Relaxed structures from a DFT study of Mo(NMe2)4 adsorbed on bare Mo(110)

They can include metastable forms and reference structures, such as a clean host or a free molecule. Learned potentials proposed many of the starting structures, and made any amorphous part.

A slab (C8H24Mo65N4), relaxed in r2SCAN+rVV10 with the first 32 atoms held:
101
Lattice="10.8912 0 0 -3.6304 10.2683 0 0 0 31" pbc="T T F"
Mo 0.908 1.284 5
Mo 3.63 1.284 5
Mo 6.353 1.284 5
Mo 9.076 1.284 5
Mo 0 3.851 5
Mo 2.723 3.851 5
Mo 5.446 3.851 5
Mo 8.168 3.851 5
Mo -0.908 6.418 5
Mo 1.815 6.418 5
Mo 4.538 6.418 5
Mo 7.261 6.418 5
Mo -1.815 8.985 5
Mo 0.908 8.985 5
Mo 3.63 8.985 5
Mo 6.353 8.985 5
Mo 0 0 7.223
Mo 2.723 0 7.223
Mo 5.446 0 7.223
Mo 8.168 0 7.223
Mo -0.908 2.567 7.223
Mo 1.815 2.567 7.223
Mo 4.538 2.567 7.223
Mo 7.261 2.567 7.223
Mo -1.815 5.134 7.223
Mo 0.908 5.134 7.223
Mo 3.63 5.134 7.223
Mo 6.353 5.134 7.223
Mo -2.723 7.701 7.223
Mo 0 7.701 7.223
Mo 2.723 7.701 7.223
Mo 5.446 7.701 7.223
Mo 3.612 1.258 9.421
Mo 5.443 3.848 9.447
Mo -0.893 6.416 9.448
Mo 7.264 6.424 9.442
Mo 6.347 8.998 9.449
Mo 0.902 1.288 9.455
Mo 6.342 1.291 9.453
Mo 9.05 1.301 9.469
Mo -0.011 3.85 9.455
Mo 2.734 3.842 9.455
Mo 8.146 3.873 9.456
Mo 1.84 6.399 9.468
Mo 4.567 6.405 9.456
Mo -1.819 8.979 9.46
Mo 0.914 8.981 9.455
Mo 3.635 8.973 9.455
Mo -2.693 7.744 11.521
Mo -0.002 0.011 11.589
Mo 2.734 0.016 11.575
Mo 5.435 0.001 11.565
Mo 1.822 2.558 11.568
Mo 4.544 2.569 11.629
Mo 9.957 2.561 11.569
Mo -1.773 5.128 11.588
Mo 0.883 5.139 11.57
Mo 0.012 7.703 11.589
Mo 2.725 7.672 11.569
Mo 5.421 7.736 11.592
Mo 4.549 10.248 11.572
Mo 6.388 5.183 11.68
Mo 7.211 2.553 11.784
Mo 3.629 5.078 11.785
H 2.357 2.99 13.842
Mo 5.352 3.7 13.808
H 8.548 4.696 13.81
N 6.593 5.506 13.822
H 5.141 7.043 13.782
H 5.741 0.642 13.869
N 7.179 2.222 13.926
N 3.324 4.896 13.926
H 7.448 0.12 14.091
H 1.262 4.4 14.083
H 6.777 7.568 14.249
H 3.379 0.835 14.313
C 6.699 0.895 14.339
H 9.078 3.139 14.329
C 2.251 3.972 14.324
H 8.45 6.408 14.275
C 6.042 6.758 14.342
C 7.952 5.434 14.361
H 3.516 6.988 14.371
C 8.399 2.399 14.74
H 8.958 1.456 14.762
C 3.058 6.085 14.761
H 1.978 6.279 14.779
N 4.474 2.436 15.064
C 3.669 1.267 15.273
H 6.542 0.843 15.428
H 2.258 3.787 15.41
H 7.974 5.136 15.421
H 5.748 6.689 15.4
H 4.212 0.5 15.847
H 2.754 1.503 15.838
H 8.154 2.671 15.778
H 3.391 5.931 15.798
H 5.511 3.95 16.125
C 4.892 3.047 16.307
H 5.51 2.371 16.918
H 4.037 3.381 16.916

A slab (C8H24Mo65N4), relaxed in r2SCAN+rVV10 with the first 32 atoms held:
101
Lattice="10.8912 0 0 -3.6304 10.2683 0 0 0 31" pbc="T T F"
Mo 0.908 1.284 5
Mo 3.63 1.284 5
Mo 6.353 1.284 5
Mo 9.076 1.284 5
Mo 0 3.851 5
Mo 2.723 3.851 5
Mo 5.446 3.851 5
Mo 8.168 3.851 5
Mo -0.908 6.418 5
Mo 1.815 6.418 5
Mo 4.538 6.418 5
Mo 7.261 6.418 5
Mo -1.815 8.985 5
Mo 0.908 8.985 5
Mo 3.63 8.985 5
Mo 6.353 8.985 5
Mo 0 0 7.223
Mo 2.723 0 7.223
Mo 5.446 0 7.223
Mo 8.168 0 7.223
Mo -0.908 2.567 7.223
Mo 1.815 2.567 7.223
Mo 4.538 2.567 7.223
Mo 7.261 2.567 7.223
Mo -1.815 5.134 7.223
Mo 0.908 5.134 7.223
Mo 3.63 5.134 7.223
Mo 6.353 5.134 7.223
Mo -2.723 7.701 7.223
Mo 0 7.701 7.223
Mo 2.723 7.701 7.223
Mo 5.446 7.701 7.223
Mo 0.893 1.285 9.449
Mo 3.626 1.278 9.442
Mo 5.448 3.853 9.447
Mo 7.279 6.443 9.42
Mo 0.913 8.972 9.448
Mo 6.324 1.296 9.455
Mo 9.051 1.302 9.469
Mo 2.745 3.828 9.456
Mo 0.012 3.85 9.455
Mo 8.158 3.858 9.453
Mo -0.902 6.412 9.455
Mo 1.842 6.4 9.468
Mo 4.55 6.409 9.455
Mo -1.811 8.99 9.46
Mo 3.627 8.995 9.455
Mo 6.347 8.988 9.455
Mo -0.938 10.226 11.521
Mo 8.165 0.027 11.569
Mo -0.884 2.563 11.572
Mo 1.774 2.578 11.592
Mo 0.936 5.142 11.569
Mo 6.353 5.128 11.63
Mo 9.071 5.143 11.566
Mo 0.002 7.689 11.589
Mo 2.71 7.722 11.571
Mo 5.457 7.698 11.568
Mo 8.158 7.685 11.575
Mo 1.835 10.23 11.588
Mo 7.25 10.266 11.589
Mo 4.504 2.517 11.679
Mo 7.258 2.618 11.785
Mo 3.683 5.154 11.784
H 5.682 0.644 13.814
N 4.267 2.217 13.821
H 2.335 3.077 13.778
Mo 5.557 3.988 13.808
H 5.226 7.045 13.844
N 7.56 2.759 13.926
H 8.569 4.642 13.868
N 3.751 5.499 13.926
H 9.632 3.208 14.09
H 3.532 7.608 14.084
H 2.382 1.357 14.239
H 4.036 0.168 14.285
H 7.324 0.664 14.333
C 2.901 2.319 14.336
C 8.652 3.654 14.339
C 4.265 6.817 14.326
H 7.595 6.806 14.314
C 4.789 0.963 14.366
H 1.838 4.627 14.362
C 7.802 1.55 14.74
H 8.877 1.334 14.756
C 2.539 5.354 14.759
H 2.002 6.309 14.783
N 6.455 5.236 15.064
C 7.287 6.387 15.274
H 5.08 1.046 15.424
H 2.865 2.615 15.396
H 8.649 3.82 15.427
H 4.44 6.872 15.412
H 7.469 1.692 15.78
H 2.794 5.082 15.794
H 8.193 6.132 15.847
H 6.758 7.17 15.841
H 5.376 3.751 16.123
C 6.02 4.637 16.307
H 6.864 4.28 16.917
H 5.419 5.33 16.916

A slab (C8H24Mo65N4), relaxed in r2SCAN+rVV10 with the first 32 atoms held:
101
Lattice="10.8912 0 0 -3.6304 10.2683 0 0 0 31" pbc="T T F"
Mo 0.908 1.284 5
Mo 3.63 1.284 5
Mo 6.353 1.284 5
Mo 9.076 1.284 5
Mo 0 3.851 5
Mo 2.723 3.851 5
Mo 5.446 3.851 5
Mo 8.168 3.851 5
Mo -0.908 6.418 5
Mo 1.815 6.418 5
Mo 4.538 6.418 5
Mo 7.261 6.418 5
Mo -1.815 8.985 5
Mo 0.908 8.985 5
Mo 3.63 8.985 5
Mo 6.353 8.985 5
Mo 0 0 7.223
Mo 2.723 0 7.223
Mo 5.446 0 7.223
Mo 8.168 0 7.223
Mo -0.908 2.567 7.223
Mo 1.815 2.567 7.223
Mo 4.538 2.567 7.223
Mo 7.261 2.567 7.223
Mo -1.815 5.134 7.223
Mo 0.908 5.134 7.223
Mo 3.63 5.134 7.223
Mo 6.353 5.134 7.223
Mo -2.723 7.701 7.223
Mo 0 7.701 7.223
Mo 2.723 7.701 7.223
Mo 5.446 7.701 7.223
Mo 6.362 1.284 9.439
Mo 9.082 1.28 9.449
Mo 0.005 3.846 9.448
Mo 2.718 3.853 9.442
Mo -0.905 6.409 9.439
Mo 4.537 6.418 9.444
Mo 6.349 8.988 9.442
Mo 0.929 1.268 9.464
Mo 3.65 1.267 9.467
Mo 5.442 3.852 9.451
Mo 8.165 3.852 9.459
Mo 1.796 6.434 9.464
Mo 7.258 6.42 9.451
Mo -1.793 8.971 9.468
Mo 0.876 9.008 9.455
Mo 3.608 8.997 9.464
Mo 4.561 2.603 11.543
Mo 2.728 7.696 11.544
Mo 8.14 7.667 11.543
Mo 10.859 -0.001 11.58
Mo 1.807 2.598 11.578
Mo 7.282 2.576 11.564
Mo 9.972 2.575 11.583
Mo 0.919 5.119 11.566
Mo 6.339 5.144 11.588
Mo 9.074 5.11 11.562
Mo 3.646 5.151 11.577
Mo 5.435 7.681 11.577
Mo 4.555 10.263 11.564
Mo 5.442 0.038 11.763
Mo -0.039 7.691 11.761
Mo -0.892 10.259 11.842
H 0.08 0.467 13.786
H 1.444 2.36 13.801
N 2.192 0.381 13.916
N 0.044 7.322 13.949
N 5.816 0.056 13.953
H 3.209 2.238 14.119
H 0.989 5.441 14.085
H -2.879 9.097 14.108
Mo 0.325 9.387 14.052
H 4.267 10.008 14.098
H 5.084 2.039 14.206
H 2.097 6.81 14.21
H -2.07 7.399 14.191
H 3.309 8.531 14.205
C 2.249 1.781 14.334
C -2.751 10.152 14.324
H 6.816 1.847 14.428
H -1.351 5.808 14.399
C 1.103 6.467 14.496
C 3.325 9.58 14.501
C 5.842 1.372 14.614
C -1.202 6.88 14.597
H 0.656 0.06 15.384
H 2.015 1.927 15.397
H 1.031 6.385 15.588
H 3.372 9.664 15.594
H 5.689 1.266 15.696
H -1.157 7.047 15.682
N 0.152 9.5 16.08
H 1.864 8.265 16.245
H 2.099 0.424 16.513
C 1.143 8.789 16.868
C -0.747 10.141 17.013
H 0.668 8.045 17.527
H 1.703 9.477 17.521
H 3.426 0.574 17.667
H -1.224 9.4 17.675

A slab (C8H24Mo65N4), relaxed in r2SCAN+rVV10 with the first 32 atoms held:
101
Lattice="10.8912 0 0 -3.6304 10.2683 0 0 0 31" pbc="T T F"
Mo 0.908 1.284 5
Mo 3.63 1.284 5
Mo 6.353 1.284 5
Mo 9.076 1.284 5
Mo 0 3.851 5
Mo 2.723 3.851 5
Mo 5.446 3.851 5
Mo 8.168 3.851 5
Mo -0.908 6.418 5
Mo 1.815 6.418 5
Mo 4.538 6.418 5
Mo 7.261 6.418 5
Mo -1.815 8.985 5
Mo 0.908 8.985 5
Mo 3.63 8.985 5
Mo 6.353 8.985 5
Mo 0 0 7.223
Mo 2.723 0 7.223
Mo 5.446 0 7.223
Mo 8.168 0 7.223
Mo -0.908 2.567 7.223
Mo 1.815 2.567 7.223
Mo 4.538 2.567 7.223
Mo 7.261 2.567 7.223
Mo -1.815 5.134 7.223
Mo 0.908 5.134 7.223
Mo 3.63 5.134 7.223
Mo 6.353 5.134 7.223
Mo -2.723 7.701 7.223
Mo 0 7.701 7.223
Mo 2.723 7.701 7.223
Mo 5.446 7.701 7.223
Mo 3.634 1.281 9.447
Mo 9.076 1.276 9.44
Mo -0.017 3.851 9.428
Mo -0.894 6.407 9.447
Mo 7.267 6.421 9.435
Mo 0.906 8.988 9.441
Mo 0.905 1.277 9.453
Mo 6.354 1.289 9.457
Mo 2.707 3.86 9.457
Mo 5.409 3.864 9.483
Mo 8.156 3.865 9.454
Mo 1.834 6.399 9.469
Mo 4.576 6.403 9.483
Mo -1.813 8.988 9.457
Mo 3.629 8.98 9.457
Mo 6.348 8.988 9.452
Mo 1.809 2.542 11.544
Mo -2.713 7.724 11.545
Mo 2.751 0.001 11.575
Mo 5.438 0.006 11.575
Mo 7.27 2.528 11.558
Mo 9.977 2.547 11.553
Mo 4.534 2.595 11.636
Mo -1.771 5.111 11.57
Mo 0.889 5.173 11.648
Mo 0 7.728 11.569
Mo 2.726 7.742 11.551
Mo 5.459 7.673 11.627
Mo 4.548 10.261 11.576
Mo 7.23 10.263 11.582
Mo 3.603 5.084 11.846
Mo 6.41 5.17 11.752
N 2.004 5.112 13.501
H 1.872 2.993 13.809
H 3.921 2.019 13.855
N 7.236 5.009 13.857
H 5.717 8.127 13.95
H 7.337 2.881 13.997
Mo 5.105 5.033 13.974
H 2.233 7.188 13.952
H 8.908 3.721 14.103
H 7.566 7.083 14.165
C 1.716 3.944 14.344
C 1.717 6.296 14.329
C 7.844 3.777 14.382
H -1.907 6.06 14.45
H 0.638 6.516 14.357
C 7.894 6.122 14.565
H 5.382 1.399 14.662
H 0.674 3.957 14.687
H 4.195 8.615 14.713
C 4.509 2.062 14.785
C 5.101 8.006 14.853
N 4.891 3.412 15.106
N 4.789 6.622 15.115
H 2.384 3.906 15.217
H 2.049 6.137 15.359
H 7.79 3.741 15.478
H 3.87 1.629 15.571
H 7.661 6.091 15.64
H 5.682 8.447 15.68
C 5.433 3.454 16.455
C 4.244 6.495 16.455
H 6.193 2.672 16.602
H 3.841 5.498 16.631
H 3.435 7.22 16.62
H 5.895 4.419 16.672
H 4.641 3.282 17.199
H 5.016 6.696 17.214

The free adsorbate (C8H24MoN4), relaxed in r2SCAN+rVV10:
37
C8H24MoN4
Mo 0.002 -0.003 -0.002
C 2.13 1.816 1.044
N 1.322 1.416 -0.096
C 1.341 2.428 -1.139
H 3.185 1.931 0.755
H 2.076 1.058 1.827
H 1.802 2.777 1.466
H 0.698 2.124 -1.967
H 2.358 2.568 -1.531
H 0.996 3.406 -0.772
C -0.11 -2.444 1.737
N 0.717 -1.449 1.077
C 2.103 -1.877 1.001
H 0.212 -2.593 2.778
H -0.056 -3.423 1.238
H -1.152 -2.12 1.748
H 2.211 -2.84 0.479
H 2.699 -1.131 0.472
H 2.53 -2.004 2.006
C -1.817 0.836 2.229
N -1.627 0.685 0.797
C -2.613 1.448 0.048
H -2.795 0.44 2.539
H -1.044 0.287 2.77
H -1.78 1.889 2.542
H -3.629 1.087 0.258
H -2.432 1.347 -1.023
H -2.589 2.518 0.305
C 0.589 -0.817 -2.828
N -0.407 -0.657 -1.782
C -1.623 -1.389 -2.093
H 1.507 -0.293 -2.554
H 0.229 -0.4 -3.779
H 0.833 -1.874 -3.008
H -2.345 -1.282 -1.281
H -1.432 -2.461 -2.249
H -2.087 -1.006 -3.013

A slab (C8H24Mo65N4), relaxed in rev-vdW-DF2 with the first 32 atoms held:
101
Lattice="10.9054 0 0 -3.6351 10.2817 0 0 0 31.0403" pbc="T T F"
Mo 0.909 1.286 5.006
Mo 3.635 1.286 5.006
Mo 6.361 1.286 5.006
Mo 9.088 1.286 5.006
Mo 0 3.856 5.006
Mo 2.727 3.856 5.006
Mo 5.453 3.856 5.006
Mo 8.179 3.856 5.006
Mo -0.909 6.426 5.006
Mo 1.817 6.426 5.006
Mo 4.544 6.426 5.006
Mo 7.27 6.426 5.006
Mo -1.817 8.997 5.006
Mo 0.909 8.997 5.006
Mo 3.635 8.997 5.006
Mo 6.361 8.997 5.006
Mo 0 0 7.232
Mo 2.727 0 7.232
Mo 5.453 0 7.232
Mo 8.179 0 7.232
Mo -0.909 2.57 7.232
Mo 1.817 2.57 7.232
Mo 4.544 2.57 7.232
Mo 7.27 2.57 7.232
Mo -1.817 5.141 7.232
Mo 0.909 5.141 7.232
Mo 3.635 5.141 7.232
Mo 6.361 5.141 7.232
Mo -2.727 7.711 7.232
Mo 0 7.711 7.232
Mo 2.727 7.711 7.232
Mo 5.453 7.711 7.232
Mo 7.287 6.45 9.432
Mo 0.895 1.285 9.459
Mo 3.63 1.28 9.454
Mo 6.332 1.301 9.469
Mo 9.061 1.304 9.478
Mo 2.751 3.833 9.469
Mo 0.011 3.856 9.463
Mo 5.453 3.856 9.462
Mo 8.165 3.863 9.466
Mo -0.904 6.421 9.465
Mo 1.845 6.407 9.477
Mo 4.555 6.415 9.468
Mo -1.814 9.001 9.47
Mo 0.913 8.984 9.458
Mo 3.633 9.007 9.463
Mo 6.356 8.999 9.465
Mo -0.939 10.239 11.54
Mo 8.175 0.026 11.58
Mo -0.887 2.568 11.579
Mo 1.778 2.581 11.602
Mo 0.937 5.148 11.581
Mo -1.821 5.151 11.58
Mo 0.001 7.701 11.604
Mo 2.715 7.732 11.578
Mo 5.465 7.709 11.582
Mo 8.168 7.696 11.589
Mo 1.837 10.245 11.598
Mo 7.261 10.279 11.603
Mo 4.508 2.518 11.701
Mo 6.358 5.129 11.654
Mo 7.271 2.621 11.807
Mo 3.686 5.166 11.806
H 5.695 0.647 13.838
N 4.279 2.233 13.849
H 2.335 3.095 13.804
Mo 5.574 4.008 13.838
H 5.256 7.073 13.85
H 8.59 4.669 13.881
N 7.58 2.776 13.952
N 3.768 5.528 13.95
H 9.662 3.227 14.109
H 3.553 7.648 14.097
H 4.041 0.177 14.329
H 2.389 1.371 14.291
H 7.603 6.812 14.333
C 4.289 6.85 14.343
H 7.344 0.67 14.353
C 4.803 0.975 14.401
C 2.911 2.342 14.375
C 8.674 3.676 14.362
H 1.845 4.652 14.391
H 8.908 1.345 14.781
C 7.824 1.562 14.767
C 2.552 5.387 14.787
H 2.01 6.35 14.805
N 6.466 5.246 15.129
C 7.305 6.402 15.31
H 2.884 2.651 15.441
H 4.471 6.91 15.436
H 5.101 1.067 15.466
H 8.674 3.847 15.459
H 7.49 1.703 15.815
H 2.809 5.12 15.832
H 8.225 6.154 15.879
H 6.783 7.201 15.879
H 5.391 3.776 16.228
C 6.041 4.667 16.391
H 6.9 4.322 17.003
H 5.449 5.381 17

A slab (C8H24Mo65N4), relaxed in vdW-DF2 with the first 32 atoms held:
101
Lattice="11.1831 0 0 -3.7277 10.5435 0 0 0 31.8308" pbc="T T F"
Mo 0.932 1.318 5.134
Mo 3.727 1.318 5.134
Mo 6.523 1.318 5.134
Mo 9.319 1.318 5.134
Mo 0 3.954 5.134
Mo 2.796 3.954 5.134
Mo 5.592 3.954 5.134
Mo 8.387 3.954 5.134
Mo -0.932 6.59 5.134
Mo 1.864 6.59 5.134
Mo 4.66 6.59 5.134
Mo 7.456 6.59 5.134
Mo -1.864 9.226 5.134
Mo 0.932 9.226 5.134
Mo 3.727 9.226 5.134
Mo 6.523 9.226 5.134
Mo 0 0 7.417
Mo 2.796 0 7.417
Mo 5.592 0 7.417
Mo 8.387 0 7.417
Mo -0.932 2.636 7.417
Mo 1.864 2.636 7.417
Mo 4.66 2.636 7.417
Mo 7.456 2.636 7.417
Mo -1.864 5.272 7.417
Mo 0.932 5.272 7.417
Mo 3.727 5.272 7.417
Mo 6.523 5.272 7.417
Mo -2.796 7.907 7.417
Mo 0 7.907 7.417
Mo 2.796 7.907 7.417
Mo 5.592 7.907 7.417
Mo 0.934 1.313 9.695
Mo 3.727 1.324 9.7
Mo 6.489 1.346 9.736
Mo 9.303 1.329 9.714
Mo 2.828 3.932 9.723
Mo 0.008 3.951 9.697
Mo 8.374 3.966 9.708
Mo -0.937 6.594 9.691
Mo 1.882 6.582 9.719
Mo 4.65 6.587 9.743
Mo 7.455 6.603 9.668
Mo -1.858 9.23 9.703
Mo 0.951 9.224 9.707
Mo 3.728 9.235 9.696
Mo 6.531 9.22 9.696
Mo 5.596 3.943 9.752
Mo 0.894 5.237 11.83
Mo 4.668 10.511 11.846
Mo 0.014 0.003 11.894
Mo -0.885 2.599 11.861
Mo 1.853 2.627 11.884
Mo 9.307 5.295 11.851
Mo -0.026 7.92 11.872
Mo 5.645 7.906 11.85
Mo 8.373 7.883 11.888
Mo -0.952 10.518 11.869
Mo 1.882 10.503 11.865
Mo 6.512 5.223 12.015
Mo 3.749 5.346 12.048
Mo 2.726 7.885 11.985
Mo 4.585 2.63 12.094
Mo 7.543 2.66 12.14
N 3.144 6.763 13.869
Mo 6.266 3.706 14.247
H 1.195 5.917 14.231
H 5.108 7.566 14.225
N 8.048 2.499 14.399
N 4.461 2.566 14.408
H 5.211 0.568 14.569
H 9.268 4.254 14.602
H 7.246 0.536 14.67
H 3.385 4.366 14.75
C 1.966 6.496 14.749
H 10.145 2.719 14.773
H 7.539 6.762 14.769
C 4.188 7.328 14.771
H 2.399 2.904 14.887
H 8.972 0.684 15.027
H 3.521 0.76 15.042
C 9.203 3.242 14.998
C 4.511 1.231 15.074
C 7.997 1.186 15.109
C 3.387 3.34 15.1
H 1.502 7.433 15.086
H 3.832 8.251 15.25
H 2.264 5.929 15.643
H 4.462 6.609 15.553
N 6.648 5.084 15.68
C 7.393 6.344 15.764
H 4.813 1.326 16.128
H 9.101 3.299 16.092
H 7.776 1.322 16.179
H 3.537 3.329 16.189
H 8.382 6.191 16.224
H 6.853 7.078 16.383
H 5.831 3.597 16.975
C 6.34 4.566 17.029
H 7.254 4.428 17.625
H 5.682 5.258 17.574
